Relaxed point defects in Al2LiMg15Te18 (P-1)

Each is one defect in a periodic cell, named by the atoms that it adds and removes. Nearby atoms may have rearranged, and its site needn't be the most stable one. Unless it was free, the lattice is the bulk crystal's, which may come from another functional.

Na in place of one Mg atom (Al8Li4Mg59NaTe72, charge +3), loosely relaxed in r2SCAN:
144
Lattice="-14.8442 -0.0238 0.027 -7.4241 13.6574 0.0677 -0.1652 -0.0536 -23.9493" pbc="T T T"
Na -9.823 2.342 -22.695
Mg -2.531 2.25 -22.554
Te -12.911 2.138 -22.538
Te -5.403 2.157 -22.453
Mg -17.497 6.725 -22.496
Te -12.858 6.757 -22.498
Te -5.454 6.76 -22.526
Mg -9.994 11.384 -22.469
Mg -10.026 6.748 -22.445
Mg -17.365 11.379 -22.421
Te -12.825 11.492 -22.376
Te -20.229 11.495 -22.347
Al -13.747 0.045 -21.324
Al -6.324 0.005 -21.268
Te -1.547 -0.028 -21.257
Mg -13.817 4.465 -21.252
Mg -13.804 9.031 -21.278
Te -9.15 9.12 -21.255
Mg -6.364 9.052 -21.295
Te -16.587 4.466 -21.249
Mg -6.493 4.54 -21.2
Te -16.594 9.044 -21.243
Te -9.182 4.618 -21.05
Te -16.336 13.585 -21.137
Te -13.273 0.072 -18.662
Te -5.82 0.074 -18.617
Te -5.844 9.047 -18.575
Te -13.277 9.051 -18.56
Te -13.329 4.401 -18.471
Te -5.857 4.409 -18.451
Li -16.174 4.517 -18.488
Mg -8.716 -0.028 -18.417
Mg -1.303 0 -18.416
Li -8.696 4.593 -18.397
Mg -16.095 9.014 -18.427
Mg -8.663 9.016 -18.446
Al -12.353 2.288 -17.349
Te -9.74 2.26 -17.251
Al -4.916 2.297 -17.32
Mg -19.775 11.285 -17.261
Te -2.3 2.275 -17.242
Te -16.981 6.754 -17.179
Mg -12.316 6.752 -17.242
Mg -4.878 6.763 -17.238
Mg -12.339 11.286 -17.25
Te -9.567 11.341 -17.172
Te -9.579 6.812 -17.131
Te -17.003 11.326 -17.147
Te -13.287 2.192 -14.85
Te -5.876 2.199 -14.839
Mg -16.144 2.215 -14.583
Mg -8.748 2.224 -14.622
Mg -16.103 6.807 -14.563
Te -13.306 6.807 -14.629
Te -5.881 6.821 -14.635
Te -20.71 11.336 -14.647
Te -13.287 11.342 -14.645
Mg -8.678 6.839 -14.535
Mg -16.08 11.321 -14.489
Mg -8.657 11.341 -14.508
Mg -12.313 4.515 -13.46
Mg -4.901 4.524 -13.463
Mg -19.702 13.584 -13.393
Mg -12.289 13.592 -13.389
Te -16.946 4.485 -13.252
Te -9.517 4.493 -13.263
Mg -19.735 9.057 -13.344
Mg -12.31 9.061 -13.35
Te -9.495 13.623 -13.153
Te -16.937 9.069 -13.146
Te -9.512 9.107 -13.134
Te -16.912 13.608 -13.142
Te -12.903 4.486 -10.709
Te -5.48 4.498 -10.712
Te -12.895 9.074 -10.595
Te -5.476 9.087 -10.617
Te -20.346 13.611 -10.64
Te -12.916 13.62 -10.636
Mg -10.13 -0.027 -10.472
Mg -2.699 -0.011 -10.477
Mg -10.103 4.506 -10.519
Mg -2.678 4.515 -10.532
Mg -17.524 9.029 -10.412
Mg -10.1 9.07 -10.404
Mg -6.343 2.249 -9.371
Mg -13.74 2.239 -9.348
Mg -13.735 6.75 -9.292
Te -9.109 6.771 -9.252
Mg -6.31 6.766 -9.3
Mg -13.676 11.341 -9.253
Te -9.135 2.224 -9.216
Te -1.691 2.24 -9.228
Te -16.534 6.747 -9.221
Mg -21.091 11.332 -9.244
Te -16.541 11.35 -9.036
Te -9.112 11.385 -9.01
Te -12.845 2.236 -6.666
Te -5.425 2.254 -6.7
Te -12.863 6.823 -6.668
Mg -10.122 6.852 -6.666
Te -5.426 6.851 -6.679
Mg -10.071 2.295 -6.608
Mg -2.657 2.314 -6.638
Mg -17.53 6.813 -6.623
Te -20.093 11.299 -6.604
Al -17.476 11.255 -6.556
Te -12.672 11.309 -6.61
Al -10.059 11.294 -6.53
Mg -13.755 4.569 -5.411
Te -9.132 4.575 -5.384
Mg -6.317 4.589 -5.443
Te -16.512 9.16 -5.395
Te -9.102 9.181 -5.397
Mg -21.113 13.571 -5.427
Mg -13.671 13.591 -5.445
Te -16.576 4.525 -5.298
Li -13.66 9.049 -5.332
Li -6.249 9.073 -5.345
Te -16.554 13.473 -5.302
Te -9.162 13.53 -5.241
Mg -8.697 4.546 -2.659
Mg -16.109 4.544 -2.57
Te -13.323 4.535 -2.602
Te -5.894 4.528 -2.625
Mg -16.089 9.093 -2.615
Te -13.325 9.12 -2.56
Mg -8.668 9.078 -2.617
Te -5.907 9.151 -2.572
Te -20.975 13.601 -2.58
Al -16.191 13.567 -2.648
Te -13.539 13.635 -2.597
Al -8.763 13.581 -2.582
Te -9.725 2.082 -1.75
Te -2.248 2.102 -1.495
Mg -12.515 2.219 -1.397
Mg -5.109 2.241 -1.36
Mg -5.017 6.857 -1.357
Te -17.077 11.46 -1.373
Te -9.679 11.454 -1.39
Te -17.049 6.827 -1.345
Mg -12.399 6.844 -1.324
Te -9.588 6.808 -1.326
Mg -19.934 11.356 -1.252
Mg -12.543 11.369 -1.288

Na in place of one Mg atom (Al8Li4Mg59NaTe72, charge +2, atomic moments summing to 0.4 μB), loosely relaxed in r2SCAN:
144
Lattice="-14.8442 -0.0238 0.027 -7.4241 13.6574 0.0677 -0.1652 -0.0536 -23.9493" pbc="T T T"
Na -9.767 2.336 -22.697
Te -12.872 2.134 -22.535
Mg -2.59 2.327 -22.501
Mg -17.493 6.719 -22.498
Te -12.859 6.747 -22.501
Te -5.453 6.749 -22.523
Mg -10.027 6.758 -22.459
Mg -10.02 11.377 -22.475
Te -5.443 2.147 -22.444
Mg -17.399 11.371 -22.41
Te -20.256 11.481 -22.366
Te -12.849 11.483 -22.385
Al -13.763 0.045 -21.35
Al -6.38 -0.01 -21.266
Te -1.563 -0.005 -21.274
Mg -13.818 4.447 -21.261
Mg -13.799 9.033 -21.292
Mg -6.377 9.046 -21.302
Te -16.582 4.508 -21.171
Mg -6.49 4.521 -21.208
Te -16.594 9.039 -21.241
Te -9.161 9.116 -21.231
Te -9.181 4.633 -21.051
Te -16.402 13.571 -21.1
Te -13.279 0.074 -18.664
Te -5.833 0.073 -18.588
Te -5.846 9.042 -18.572
Te -13.278 9.05 -18.56
Mg -1.317 0.002 -18.454
Te -13.321 4.398 -18.47
Mg -8.716 -0.035 -18.399
Te -5.859 4.403 -18.444
Li -16.163 4.522 -18.449
Li -8.692 4.587 -18.404
Mg -16.096 9.014 -18.441
Mg -8.666 9.014 -18.445
Al -12.352 2.281 -17.35
Al -4.927 2.286 -17.308
Mg -12.318 6.751 -17.251
Mg -19.783 11.292 -17.268
Mg -12.345 11.295 -17.251
Te -9.736 2.261 -17.24
Te -2.308 2.269 -17.239
Te -16.985 6.765 -17.168
Mg -4.882 6.758 -17.242
Te -9.57 11.344 -17.181
Te -9.579 6.802 -17.138
Te -17.009 11.314 -17.14
Te -13.291 2.193 -14.849
Te -5.88 2.212 -14.821
Mg -16.148 2.218 -14.589
Mg -8.749 2.226 -14.613
Mg -16.104 6.811 -14.56
Te -13.309 6.8 -14.636
Te -5.88 6.823 -14.636
Te -20.712 11.336 -14.647
Te -13.289 11.34 -14.64
Mg -8.678 6.83 -14.548
Mg -16.081 11.319 -14.491
Mg -8.661 11.349 -14.522
Mg -12.319 4.511 -13.455
Mg -4.904 4.532 -13.448
Mg -12.319 9.056 -13.356
Mg -19.71 13.586 -13.387
Mg -12.295 13.596 -13.383
Te -16.948 4.49 -13.254
Te -9.521 4.498 -13.259
Mg -19.735 9.061 -13.343
Te -2.075 -0.031 -13.232
Te -9.522 9.098 -13.176
Te -16.936 9.069 -13.141
Te -16.916 13.606 -13.144
Te -12.914 -0.043 -10.705
Te -12.902 4.483 -10.705
Te -5.478 4.5 -10.702
Te -12.901 9.064 -10.606
Te -5.466 9.082 -10.62
Te -12.91 13.621 -10.634
Mg -10.123 -0.029 -10.469
Mg -2.687 -0.02 -10.483
Mg -10.101 4.499 -10.509
Mg -2.675 4.519 -10.53
Mg -17.517 9.03 -10.402
Mg -10.102 9.044 -10.449
Mg -6.336 2.244 -9.352
Mg -13.745 2.236 -9.332
Mg -13.733 6.746 -9.286
Te -9.112 6.769 -9.256
Mg -6.312 6.771 -9.294
Mg -13.675 11.338 -9.253
Mg -6.251 11.354 -9.279
Te -9.131 2.22 -9.212
Te -1.693 2.244 -9.249
Te -16.531 6.746 -9.212
Te -9.106 11.334 -9.116
Te -16.54 11.349 -9.037
Te -12.852 2.223 -6.66
Te -5.412 2.249 -6.697
Te -12.862 6.809 -6.669
Mg -10.117 6.869 -6.656
Te -5.426 6.854 -6.68
Mg -10.078 2.276 -6.596
Mg -2.629 2.253 -6.635
Mg -17.527 6.794 -6.604
Te -20.099 11.304 -6.617
Al -17.484 11.267 -6.551
Te -12.67 11.294 -6.637
Al -10.042 11.303 -6.623
Mg -13.764 4.557 -5.397
Te -9.133 4.575 -5.403
Mg -6.316 4.583 -5.448
Li -13.67 9.049 -5.354
Te -16.527 9.159 -5.397
Te -9.11 9.195 -5.417
Mg -21.169 13.557 -5.408
Mg -13.631 13.576 -5.422
Te -16.586 4.5 -5.287
Li -6.261 9.079 -5.345
Te -16.531 13.467 -5.296
Te -9.189 13.466 -5.344
Mg -8.691 4.558 -2.673
Te -6.093 -0.012 -2.648
Al -1.32 0.012 -2.633
Te -13.328 4.533 -2.594
Te -5.897 4.537 -2.64
Mg -16.065 9.113 -2.615
Te -13.305 9.114 -2.594
Mg -8.692 9.126 -2.612
Te -5.92 9.14 -2.577
Te -20.877 13.583 -2.593
Al -16.167 13.578 -2.63
Mg -16.125 4.546 -2.536
Te -9.696 2.105 -1.744
Mg -12.494 2.2 -1.411
Mg -5.013 6.854 -1.364
Te -2.254 2.223 -1.346
Mg -5.06 2.273 -1.344
Mg -12.392 6.843 -1.336
Te -9.582 6.817 -1.339
Te -17.042 6.861 -1.343
Mg -19.893 11.349 -1.287
Mg -12.492 11.355 -1.299
Te -17.038 11.461 -1.349
Te -9.665 11.462 -1.339
